Relaxed structures from a DFT study of interstitial H near the interface of SiO2 on Si(001) (model 3)

They can include metastable forms and reference structures, such as a clean host or a free molecule. Learned potentials proposed many of the starting structures, and made any amorphous part.

A periodic cell (H7O69Si133, net moment 1 μB), relaxed in r2SCAN:
209
Lattice="10.8886 0 0 0 10.8886 0 0.5359 0.1607 30.0152" pbc="T T T"
O 2.801 8.204 0.145
O 8.31 2.719 0.236
Si 4.385 4.116 0.625
Si 1.646 7.112 0.596
Si 3.921 9.327 0.617
Si 1.276 1.298 0.705
Si 7.436 7.396 0.747
Si 9.123 9.112 0.726
Si 7.238 1.577 0.763
Si 9.425 3.788 0.822
Si 2.806 5.42 1.841
Si 8.313 5.542 1.946
Si 5.565 8.222 1.933
Si 2.82 0.05 1.959
Si 5.665 2.788 2.048
Si 0.07 8.22 1.95
Si 8.289 10.857 2.084
Si 10.924 2.63 2.167
Si 4.217 1.401 3.319
Si 1.478 4.098 3.319
Si 4.207 6.776 3.252
Si 1.427 9.585 3.323
Si 6.972 4.198 3.377
Si 9.703 6.803 3.369
Si 6.83 9.579 3.399
Si 9.616 1.28 3.509
Si 2.817 8.166 4.602
Si 2.847 2.751 4.691
Si 8.282 2.774 4.728
Si 0.152 5.445 4.733
Si 5.548 5.489 4.718
Si 8.269 8.18 4.683
Si 5.52 0.055 4.751
Si 0.128 10.859 4.811
Si 4.131 9.532 6.019
Si 1.489 1.385 6.087
Si 6.903 1.435 6.071
Si 4.204 4.111 6.073
Si 9.671 4.086 6.095
Si 1.513 6.827 6.061
Si 6.926 6.84 6.082
Si 9.619 9.498 6.11
Si 8.292 0.081 7.393
Si 5.554 2.76 7.45
Si 8.288 5.447 7.429
Si 2.859 5.469 7.447
Si 5.489 8.192 7.377
Si 11.017 8.155 7.438
Si 2.827 10.893 7.433
Si 0.133 2.726 7.464
Si 6.652 9.82 8.57
Si 4.168 1.403 8.776
Si 9.652 1.367 8.835
Si 1.519 4.073 8.81
Si 6.943 4.094 8.813
Si 9.738 6.712 8.782
Si 4.22 6.826 8.83
Si 1.475 9.525 8.801
H 7.566 8.796 9.447
Si 5.481 0.108 10.175
Si 2.863 2.735 10.172
Si 8.291 2.733 10.196
Si 11.058 5.387 10.171
Si 5.599 5.452 10.174
Si 2.839 8.182 10.179
Si 11.021 10.875 10.175
Si 8.543 7.888 10.355
Si 1.524 1.344 11.524
Si 4.253 4.082 11.543
Si 1.511 6.761 11.528
Si 4.195 9.574 11.529
Si 6.885 1.398 11.551
Si 9.685 4.072 11.561
Si 6.963 6.736 11.607
Si 9.685 9.501 11.553
Si 5.595 8.215 12.824
Si 8.211 10.829 12.813
Si 11.066 2.69 12.874
Si 2.92 5.442 12.901
Si 10.994 8.072 12.871
Si 5.573 2.768 12.997
Si 8.335 5.403 12.975
Si 2.858 10.91 12.959
Si 9.603 1.289 14.078
Si 1.573 4.043 14.239
Si 4.297 6.878 14.216
Si 1.461 9.416 14.163
Si 6.899 9.512 14.271
Si 4.213 1.399 14.387
Si 6.979 4.12 14.39
Si 9.676 6.775 14.354
Si 10.894 10.732 15.4
Si 2.844 8.158 15.55
Si 8.396 2.643 15.563
Si 11.118 5.378 15.612
Si 5.777 5.745 15.67
Si 8.277 8.18 15.658
Si 5.596 10.896 15.688
Si 3.06 2.961 15.767
O 1.071 0.882 16.094
Si 10.125 3.633 16.804
Si 4.229 4.614 16.883
Si 1.807 6.547 16.916
Si 4.021 9.627 16.907
Si 9.419 9.74 16.928
Si 7.282 1.127 16.955
Si 0.836 1.993 17.249
O 2.354 2.587 17.26
Si 6.923 7.122 17.269
O 3.025 5.587 17.453
O 8.355 10.877 17.469
H 3.105 10.557 17.625
O 5.026 3.984 18.155
H 9.723 4.007 18.172
O 1.09 7.191 18.23
O 6.765 1.974 18.254
O 10.009 8.977 18.256
Si 5.393 8.533 18.399
O 11.209 1.184 18.554
Si 6.322 3.389 18.903
O 7.565 4.441 18.919
O 9.57 6.418 18.965
Si 10.629 7.656 18.976
Si 7.991 6.008 19.14
O 6.008 9.808 19.259
O 4.772 7.51 19.535
Si 10.925 1.208 20.141
O 5.855 3.115 20.409
O 9.334 1.148 20.502
O 11.045 8.097 20.476
O 0.672 2.578 20.683
O 7.716 6.314 20.726
Si 5.661 10.388 20.739
O 4.676 0.779 20.77
O 0.707 10.747 20.757
O 3.261 2.945 21.019
Si 4.559 7.656 21.141
Si 4.724 2.328 21.246
O 1.59 4.946 21.404
Si 10.941 9.414 21.412
O 7.044 10.873 21.395
O 3.032 7.252 21.484
O 4.919 9.189 21.55
Si 8.604 0.234 21.638
Si 1.786 3.327 21.572
O 9.361 9.692 21.668
O 5.511 6.665 21.982
Si 7.007 6.099 22.175
Si 2.33 6.057 22.319
O 6.987 4.542 22.64
O 5.212 2.506 22.784
O 0.799 9.15 22.812
O 8.762 0.964 23.063
O 1.528 2.809 23.078
O 3.48 5.234 23.109
O 1.347 6.672 23.438
O 7.705 6.957 23.361
Si 6.207 3.49 23.608
H 1.979 3.226 23.82
Si 0.666 8.035 23.971
O 10.018 7.716 24.256
Si 8.096 1.201 24.508
O 7.216 2.559 24.457
Si 3.922 5.115 24.649
O 5.342 4.357 24.669
Si 8.575 7.205 24.702
O 7.187 10.795 24.913
O 2.746 4.207 25.309
O 4.042 6.572 25.323
O 1.345 8.575 25.317
O 9.318 1.42 25.542
O 8.702 5.801 25.517
O 7.955 8.359 25.668
O 5.437 8.825 25.713
H 2.812 10.576 25.828
Si 6.883 9.55 25.916
O 0.752 2.695 26.151
Si 4.543 7.658 26.418
Si 2.14 9.425 26.438
Si 10.156 2.235 26.649
Si 2.031 3.568 26.609
O 9.351 3.606 26.99
Si 8.961 5.184 26.992
O 3.255 8.4 27.063
O 3.112 2.613 27.331
O 5.285 4.15 27.416
O 6.925 10.178 27.418
O 5.404 6.831 27.524
O 1.629 4.785 27.584
O 1.104 9.967 27.561
O 5.37 1.443 27.727
O 10.178 6.03 27.681
O 7.6 5.354 27.84
O 10.365 1.202 27.887
Si 4.563 2.815 28.008
Si 6.015 5.442 28.098
Si 6.146 0.229 28.483
Si 0.572 5.533 28.548
Si 11.024 10.771 28.576
O 9.905 9.749 29.165
O 1.367 6.735 29.279
H 7.678 7.322 29.33
O 5.088 10.192 29.291
O 7.204 0.931 29.477
O 4.407 3.107 29.596
O 10.904 4.453 29.605
H 2.322 2.391 29.712
O 5.747 5.361 29.702
O 0.946 0.331 29.898

A periodic cell (H7O69Si133, charge +1), relaxed in r2SCAN:
209
Lattice="10.8886 0 0 0 10.8886 0 0.5359 0.1607 30.0152" pbc="T T T"
O 2.809 8.187 0.143
O 8.319 2.701 0.234
Si 4.391 4.101 0.612
Si 1.652 7.096 0.584
Si 3.929 9.31 0.607
Si 1.28 1.278 0.698
Si 7.246 1.557 0.75
Si 7.443 7.367 0.749
Si 9.131 9.088 0.72
Si 9.434 3.771 0.814
Si 2.811 5.404 1.828
Si 0.083 8.201 1.946
Si 5.572 8.202 1.926
Si 2.829 0.031 1.953
Si 5.67 2.764 2.034
Si 8.319 5.512 1.95
Si 8.294 10.834 2.072
Si 0.044 2.616 2.161
Si 4.212 6.755 3.241
Si 4.226 1.382 3.312
Si 1.487 4.084 3.308
Si 1.446 9.563 3.321
Si 6.978 4.154 3.378
Si 9.711 6.784 3.358
Si 6.836 9.56 3.39
Si 9.628 1.253 3.491
Si 2.837 8.146 4.608
Si 5.53 0.037 4.75
Si 2.854 2.734 4.678
Si 8.288 2.719 4.73
Si 0.16 5.431 4.722
Si 5.548 5.458 4.697
Si 8.275 8.161 4.669
Si 0.143 10.843 4.797
Si 4.151 9.517 6.028
Si 1.5 1.371 6.077
Si 6.915 1.387 6.1
Si 4.206 4.09 6.063
Si 9.682 4.05 6.064
Si 1.515 6.815 6.056
Si 6.921 6.813 6.051
Si 9.626 9.49 6.089
Si 5.559 2.742 7.444
Si 8.279 5.402 7.376
Si 2.858 5.454 7.435
Si 5.523 8.168 7.387
Si 11.011 8.153 7.426
Si 2.833 10.882 7.428
Si 8.296 10.892 7.44
Si 0.14 2.711 7.453
Si 9.675 6.72 8.728
Si 6.85 9.56 8.744
Si 4.197 1.37 8.774
Si 9.65 1.365 8.829
Si 1.504 4.081 8.798
Si 6.94 4.087 8.802
Si 4.213 6.818 8.812
Si 1.474 9.521 8.802
Si 8.085 7.952 9.926
Si 0.208 0.069 10.175
Si 8.292 2.739 10.189
Si 2.897 2.754 10.159
Si 11.022 5.416 10.158
Si 5.597 5.459 10.164
Si 2.846 8.188 10.172
Si 5.535 10.93 10.155
H 9.178 8.98 10.466
Si 1.568 1.407 11.544
Si 6.87 1.411 11.53
Si 4.256 4.103 11.546
Si 1.508 6.77 11.505
Si 4.186 9.591 11.528
Si 9.679 4.084 11.553
Si 6.941 6.794 11.593
Si 9.829 9.705 11.712
Si 5.569 8.239 12.839
Si 11.066 2.723 12.881
Si 8.341 5.443 12.946
Si 2.908 5.457 12.9
Si 11.001 8.055 12.882
Si 8.173 10.884 12.855
Si 5.57 2.78 12.994
Si 2.867 10.935 12.965
Si 9.605 1.329 14.098
Si 4.281 6.892 14.224
Si 1.454 9.445 14.16
Si 1.569 4.067 14.251
Si 6.885 9.52 14.29
Si 4.215 1.42 14.4
Si 6.973 4.16 14.367
Si 9.661 6.791 14.368
Si 10.891 10.755 15.409
Si 8.387 2.688 15.568
Si 11.112 5.396 15.622
Si 2.83 8.18 15.551
Si 5.771 5.765 15.67
Si 8.27 8.201 15.674
Si 5.588 10.914 15.702
Si 3.056 2.98 15.779
O 1.074 0.907 16.086
Si 10.125 3.651 16.819
Si 4.226 4.635 16.891
Si 1.798 6.572 16.924
Si 4.009 9.644 16.915
Si 9.417 9.765 16.94
Si 7.273 1.155 16.956
Si 0.834 2.004 17.26
O 2.35 2.604 17.267
Si 6.917 7.133 17.278
O 3.022 5.615 17.445
O 8.357 10.914 17.456
H 3.09 10.579 17.623
O 6.752 1.997 18.248
O 5.024 4.011 18.16
H 9.723 4.029 18.184
O 1.082 7.219 18.229
O 10.002 8.999 18.261
Si 5.383 8.545 18.406
O 11.199 1.179 18.546
Si 6.316 3.409 18.913
O 7.564 4.455 18.911
O 9.564 6.439 18.958
Si 10.623 7.678 18.987
Si 7.991 6.019 19.151
O 5.998 9.825 19.249
O 4.77 7.516 19.534
Si 10.925 1.216 20.143
O 5.85 3.13 20.413
O 9.335 1.159 20.5
O 11.042 8.114 20.482
O 0.678 2.594 20.652
O 7.717 6.316 20.732
Si 5.659 10.401 20.738
O 4.675 0.79 20.763
O 0.71 10.759 20.76
O 3.26 2.955 21.018
Si 4.559 7.662 21.145
Si 4.72 2.336 21.252
O 1.59 4.959 21.392
Si 10.944 9.43 21.425
O 7.047 10.882 21.381
O 3.032 7.259 21.481
O 4.923 9.196 21.543
Si 8.604 0.247 21.64
Si 1.782 3.34 21.563
O 9.364 9.707 21.673
O 5.512 6.669 21.978
Si 7.006 6.099 22.184
Si 2.329 6.063 22.317
O 6.984 4.54 22.642
O 5.213 2.505 22.786
O 0.803 9.16 22.82
O 8.753 0.98 23.062
O 1.505 2.816 23.061
O 3.477 5.235 23.104
O 1.348 6.678 23.435
O 7.706 6.957 23.364
Si 6.206 3.49 23.615
H 1.954 3.222 23.81
Si 0.668 8.039 23.975
O 10.02 7.716 24.252
Si 8.089 1.199 24.512
O 7.209 2.558 24.47
Si 3.914 5.11 24.645
O 5.337 4.359 24.67
Si 8.58 7.201 24.704
O 7.184 10.786 24.905
O 2.739 4.193 25.298
O 4.028 6.565 25.326
O 1.346 8.572 25.323
O 9.31 1.407 25.549
O 8.71 5.793 25.513
O 7.959 8.351 25.669
O 5.439 8.811 25.705
H 2.814 10.575 25.83
Si 6.883 9.54 25.907
O 0.751 2.677 26.148
Si 4.542 7.65 26.415
Si 2.146 9.421 26.44
Si 10.155 2.222 26.65
Si 2.029 3.553 26.6
O 9.355 3.596 26.993
Si 8.963 5.173 26.988
O 3.261 8.399 27.068
O 3.112 2.601 27.325
O 5.285 4.138 27.413
O 6.926 10.166 27.41
O 5.402 6.821 27.522
O 1.629 4.77 27.577
O 1.114 9.96 27.57
O 5.371 1.432 27.725
O 10.176 6.021 27.685
O 7.601 5.345 27.836
O 10.364 1.191 27.893
Si 4.563 2.803 27.999
Si 6.016 5.432 28.089
Si 6.15 0.216 28.472
Si 0.575 5.52 28.539
Si 11.024 10.758 28.575
O 9.908 9.728 29.163
O 1.372 6.722 29.272
H 7.688 7.287 29.333
O 5.095 10.18 29.289
O 7.21 0.912 29.469
O 4.406 3.092 29.591
O 10.914 4.445 29.608
H 2.328 2.365 29.701
O 5.751 5.348 29.697
O 0.932 0.314 29.912

A periodic cell (H7O69Si133, charge +1), relaxed in r2SCAN:
209
Lattice="10.8886 0 0 0 10.8886 0 0.5359 0.1607 30.0152" pbc="T T T"
O 2.818 8.187 0.136
O 8.32 2.707 0.225
Si 4.402 4.103 0.605
Si 1.661 7.096 0.576
Si 3.938 9.311 0.599
Si 1.289 1.274 0.686
Si 7.251 1.561 0.744
Si 7.457 7.371 0.739
Si 9.145 9.093 0.715
Si 9.438 3.773 0.805
Si 2.822 5.405 1.82
Si 2.838 0.031 1.944
Si 8.326 5.515 1.944
Si 0.095 8.202 1.942
Si 5.584 8.203 1.914
Si 5.68 2.77 2.032
Si 0.047 2.607 2.144
Si 8.308 10.842 2.065
Si 4.228 6.755 3.231
Si 4.233 1.383 3.304
Si 1.494 4.072 3.284
Si 1.461 9.564 3.316
Si 6.986 4.161 3.377
Si 9.719 6.787 3.352
Si 6.852 9.56 3.376
Si 9.632 1.264 3.493
Si 2.859 8.148 4.6
Si 5.552 0.042 4.731
Si 2.861 2.737 4.667
Si 8.296 2.735 4.739
Si 0.161 5.406 4.695
Si 5.561 5.467 4.7
Si 8.283 8.164 4.667
Si 0.148 10.842 4.786
Si 1.539 6.772 6.006
Si 4.203 9.504 6.017
Si 1.493 1.379 6.061
Si 6.924 1.388 6.095
Si 4.216 4.088 6.055
Si 9.682 4.071 6.083
Si 6.935 6.821 6.061
Si 9.635 9.5 6.084
Si 5.568 2.748 7.439
Si 2.87 5.447 7.429
Si 8.297 5.443 7.414
Si 10.999 8.072 7.354
Si 5.567 8.182 7.42
Si 2.893 10.922 7.374
Si 8.284 10.887 7.444
Si 0.147 2.723 7.456
Si 1.689 9.308 8.557
Si 4.209 1.383 8.786
Si 9.592 1.423 8.811
Si 1.503 4.091 8.798
Si 6.927 4.112 8.801
Si 4.237 6.803 8.805
Si 9.664 6.779 8.795
Si 6.901 9.553 8.801
H 0.625 10.117 9.406
Si 8.274 8.158 10.108
Si 2.871 2.746 10.157
Si 8.249 2.771 10.204
Si 11.017 5.422 10.156
Si 5.593 5.458 10.179
Si 2.88 8.146 10.197
Si 5.544 10.936 10.155
Si 10.789 0.213 10.416
Si 4.234 4.101 11.546
Si 1.476 6.774 11.52
Si 6.954 6.823 11.54
Si 4.189 9.605 11.53
Si 1.547 1.409 11.57
Si 6.853 1.414 11.554
Si 9.662 4.103 11.556
Si 9.545 9.478 11.563
Si 5.568 8.23 12.827
Si 11.034 2.736 12.897
Si 2.891 5.463 12.901
Si 8.31 5.466 12.936
Si 10.951 8.093 12.851
Si 8.159 10.864 12.855
Si 5.547 2.787 13
Si 2.846 10.922 12.974
Si 9.575 1.321 14.093
Si 1.417 9.44 14.148
Si 4.268 6.898 14.217
Si 1.551 4.078 14.254
Si 6.851 9.529 14.293
Si 4.192 1.422 14.4
Si 6.957 4.169 14.361
Si 9.648 6.8 14.352
Si 10.871 10.76 15.404
Si 2.804 8.181 15.536
Si 8.363 2.688 15.559
Si 11.084 5.402 15.619
Si 5.754 5.771 15.666
Si 8.252 8.208 15.662
Si 5.555 10.913 15.709
Si 3.036 2.986 15.777
O 1.057 0.912 16.077
Si 10.1 3.652 16.812
Si 4.209 4.641 16.887
Si 1.778 6.575 16.913
Si 3.976 9.639 16.916
Si 9.396 9.77 16.933
Si 7.249 1.16 16.951
Si 0.814 2.008 17.251
O 2.328 2.611 17.263
Si 6.903 7.14 17.268
O 3.002 5.62 17.439
O 8.335 10.918 17.45
H 3.052 10.563 17.632
O 6.733 2.002 18.246
O 5.004 4.016 18.157
H 9.702 4.029 18.179
O 1.065 7.229 18.217
O 9.979 9.004 18.257
Si 5.365 8.544 18.399
O 11.184 1.182 18.538
Si 6.298 3.415 18.907
O 7.545 4.461 18.904
O 9.55 6.441 18.946
Si 10.605 7.682 18.976
Si 7.975 6.024 19.141
O 5.98 9.826 19.241
O 4.764 7.512 19.531
Si 10.913 1.216 20.134
O 5.834 3.137 20.409
O 9.323 1.156 20.493
O 11.028 8.113 20.472
O 0.666 2.592 20.65
O 7.707 6.322 20.724
Si 5.649 10.399 20.732
O 0.7 10.758 20.748
O 4.668 0.791 20.762
O 3.248 2.949 21.023
Si 4.552 7.661 21.141
Si 4.712 2.337 21.251
O 1.582 4.955 21.385
Si 10.936 9.429 21.415
O 7.038 10.875 21.375
O 3.025 7.256 21.476
O 4.912 9.195 21.538
Si 8.595 0.245 21.633
Si 1.769 3.336 21.56
O 9.358 9.706 21.672
O 5.506 6.671 21.979
Si 7.002 6.101 22.177
Si 2.322 6.059 22.309
O 6.983 4.542 22.634
O 5.21 2.507 22.783
O 0.803 9.158 22.805
O 8.745 0.982 23.054
O 1.488 2.819 23.061
O 3.471 5.233 23.098
O 1.34 6.673 23.426
O 7.705 6.957 23.357
Si 6.205 3.492 23.608
H 1.948 3.219 23.806
Si 0.668 8.039 23.962
O 10.018 7.727 24.246
Si 8.089 1.203 24.505
O 7.208 2.561 24.465
Si 3.914 5.113 24.637
O 5.338 4.364 24.662
Si 8.581 7.203 24.694
O 7.186 10.79 24.904
O 2.744 4.194 25.295
O 4.029 6.568 25.318
O 1.354 8.571 25.307
O 9.314 1.413 25.539
O 8.718 5.796 25.504
O 7.958 8.35 25.664
O 5.439 8.816 25.702
H 2.821 10.575 25.817
Si 6.885 9.541 25.902
O 0.756 2.677 26.147
Si 4.543 7.652 26.408
Si 2.15 9.422 26.424
Si 10.158 2.225 26.642
Si 2.035 3.554 26.596
O 9.36 3.6 26.988
Si 8.969 5.177 26.978
O 3.261 8.4 27.06
O 3.119 2.603 27.323
O 5.293 4.14 27.407
O 6.933 10.165 27.407
O 5.403 6.823 27.516
O 1.111 9.961 27.548
O 1.636 4.772 27.574
O 5.38 1.434 27.716
O 10.183 6.023 27.678
O 7.607 5.351 27.826
O 10.364 1.192 27.885
Si 4.572 2.804 27.992
Si 6.022 5.435 28.08
Si 6.156 0.218 28.465
Si 0.581 5.523 28.532
Si 11.03 10.759 28.56
O 9.918 9.729 29.157
O 1.377 6.725 29.268
H 7.705 7.293 29.323
O 5.099 10.184 29.281
O 7.214 0.913 29.467
O 4.42 3.091 29.586
O 10.92 4.449 29.602
H 2.341 2.37 29.699
O 5.761 5.351 29.69
O 0.952 0.31 29.89

A periodic cell (H7O69Si133, charge +1), relaxed in r2SCAN:
209
Lattice="10.8886 0 0 0 10.8886 0 0.5359 0.1607 30.0152" pbc="T T T"
O 2.808 8.198 0.144
O 8.317 2.713 0.234
Si 4.389 4.112 0.613
Si 1.651 7.107 0.584
Si 3.928 9.322 0.606
Si 1.278 1.291 0.696
Si 7.443 7.385 0.745
Si 9.129 9.105 0.721
Si 7.244 1.571 0.751
Si 9.432 3.782 0.814
Si 2.81 5.415 1.831
Si 2.827 0.044 1.949
Si 8.319 5.529 1.946
Si 0.08 8.214 1.944
Si 5.571 8.215 1.924
Si 5.67 2.781 2.035
Si 8.294 10.852 2.076
Si 0.042 2.625 2.162
Si 4.214 6.768 3.241
Si 4.222 1.398 3.307
Si 1.483 4.095 3.309
Si 1.441 9.579 3.316
Si 6.977 4.179 3.375
Si 9.712 6.796 3.358
Si 6.835 9.573 3.388
Si 9.624 1.272 3.5
Si 2.827 8.156 4.598
Si 5.526 0.051 4.74
Si 2.853 2.747 4.679
Si 8.292 2.759 4.731
Si 0.157 5.441 4.724
Si 5.552 5.477 4.706
Si 8.274 8.175 4.667
Si 0.141 10.854 4.799
Si 4.13 9.54 6.011
Si 1.493 1.387 6.077
Si 6.902 1.424 6.075
Si 4.206 4.105 6.064
Si 9.674 4.088 6.089
Si 1.516 6.822 6.054
Si 6.931 6.834 6.063
Si 9.63 9.49 6.09
Si 8.321 0.066 7.398
Si 5.558 2.762 7.447
Si 8.282 5.445 7.425
Si 2.862 5.464 7.441
Si 0.138 8.159 7.432
Si 5.488 8.175 7.366
Si 2.825 10.896 7.429
Si 0.137 2.728 7.456
Si 6.69 9.777 8.582
Si 4.175 1.399 8.771
Si 9.659 1.378 8.839
Si 1.52 4.073 8.804
Si 6.944 4.093 8.813
Si 9.729 6.726 8.773
Si 4.214 6.824 8.83
Si 1.479 9.528 8.8
H 7.474 8.688 9.434
Si 5.495 0.096 10.187
Si 2.869 2.733 10.18
Si 8.293 2.74 10.199
Si 5.597 5.449 10.174
Si 11.059 5.391 10.178
Si 2.836 8.184 10.18
Si 11.033 10.886 10.174
Si 8.517 7.924 10.359
Si 1.527 1.351 11.535
Si 1.51 6.767 11.532
Si 4.189 9.57 11.535
Si 6.888 1.409 11.558
Si 4.249 4.088 11.551
Si 9.687 4.073 11.567
Si 6.945 6.741 11.617
Si 9.672 9.537 11.552
Si 5.588 8.223 12.844
Si 8.2 10.845 12.836
Si 11.067 2.696 12.887
Si 2.913 5.447 12.911
Si 10.981 8.073 12.868
Si 5.568 2.773 13.005
Si 8.341 5.407 12.982
Si 2.86 10.916 12.967
Si 9.599 1.304 14.092
Si 4.288 6.882 14.228
Si 1.448 9.428 14.16
Si 1.569 4.051 14.251
Si 6.894 9.519 14.288
Si 4.211 1.405 14.399
Si 6.97 4.132 14.395
Si 9.671 6.784 14.366
Si 10.889 10.743 15.409
Si 2.827 8.165 15.549
Si 8.39 2.658 15.574
Si 11.112 5.382 15.623
Si 5.773 5.756 15.679
Si 8.273 8.19 15.671
Si 5.587 10.901 15.702
Si 3.056 2.968 15.779
O 1.071 0.897 16.085
Si 10.123 3.638 16.819
Si 4.226 4.622 16.894
Si 1.799 6.556 16.926
Si 4.006 9.631 16.911
Si 9.418 9.75 16.941
Si 7.273 1.137 16.965
Si 0.835 1.993 17.259
O 2.352 2.591 17.266
Si 6.92 7.129 17.28
O 3.021 5.598 17.451
O 8.353 10.891 17.466
H 3.087 10.566 17.619
O 5.024 3.993 18.16
H 9.721 4.016 18.184
O 1.084 7.204 18.232
O 6.756 1.983 18.257
O 10.004 8.984 18.262
Si 5.382 8.538 18.406
O 11.203 1.171 18.548
Si 6.319 3.397 18.915
O 7.564 4.447 18.912
O 9.567 6.425 18.961
Si 10.625 7.664 18.988
Si 7.992 6.011 19.15
O 5.992 9.821 19.249
O 4.771 7.51 19.536
Si 10.926 1.208 20.143
O 5.853 3.124 20.417
O 9.336 1.151 20.498
O 11.042 8.103 20.483
O 0.679 2.584 20.658
O 7.715 6.313 20.73
Si 5.657 10.396 20.739
O 4.675 0.787 20.769
O 0.71 10.75 20.759
O 3.261 2.953 21.02
Si 4.557 7.659 21.146
Si 4.721 2.334 21.255
O 1.587 4.952 21.397
Si 10.942 9.421 21.424
O 7.046 10.875 21.381
O 3.031 7.254 21.482
O 4.918 9.193 21.544
Si 8.604 0.24 21.638
Si 1.782 3.333 21.565
O 9.363 9.699 21.673
O 5.513 6.67 21.984
Si 7.007 6.099 22.183
Si 2.329 6.058 22.318
O 6.985 4.542 22.643
O 5.211 2.507 22.79
O 0.801 9.154 22.82
O 8.754 0.976 23.059
O 1.511 2.81 23.066
O 3.479 5.233 23.105
O 1.349 6.673 23.438
O 7.711 6.958 23.361
Si 6.207 3.491 23.615
H 1.961 3.219 23.812
Si 0.67 8.035 23.977
O 10.023 7.715 24.264
Si 8.093 1.202 24.508
O 7.213 2.56 24.467
Si 3.918 5.114 24.646
O 5.34 4.36 24.672
Si 8.579 7.202 24.704
O 7.188 10.791 24.908
O 2.744 4.201 25.303
O 4.035 6.57 25.325
O 1.352 8.572 25.321
O 9.316 1.415 25.544
O 8.703 5.795 25.517
O 7.956 8.353 25.67
O 5.438 8.822 25.708
H 2.816 10.579 25.832
Si 6.884 9.545 25.908
O 0.753 2.687 26.151
Si 4.544 7.657 26.414
Si 2.147 9.424 26.439
Si 10.156 2.229 26.647
Si 2.032 3.561 26.602
O 9.354 3.601 26.995
Si 8.962 5.178 26.99
O 3.261 8.402 27.069
O 3.114 2.607 27.329
O 5.287 4.147 27.417
O 6.929 10.172 27.412
O 5.408 6.83 27.521
O 1.633 4.777 27.582
O 1.112 9.962 27.568
O 5.375 1.442 27.726
O 10.178 6.025 27.684
O 7.604 5.35 27.845
O 10.366 1.198 27.889
Si 4.565 2.811 28.001
Si 6.018 5.44 28.091
Si 6.152 0.224 28.471
Si 0.576 5.528 28.539
Si 11.025 10.766 28.572
O 9.907 9.741 29.165
O 1.371 6.732 29.274
H 7.687 7.306 29.33
O 5.095 10.19 29.288
O 7.21 0.92 29.474
O 4.408 3.1 29.593
O 10.916 4.454 29.61
H 2.324 2.384 29.704
O 5.748 5.361 29.699
O 0.938 0.324 29.906
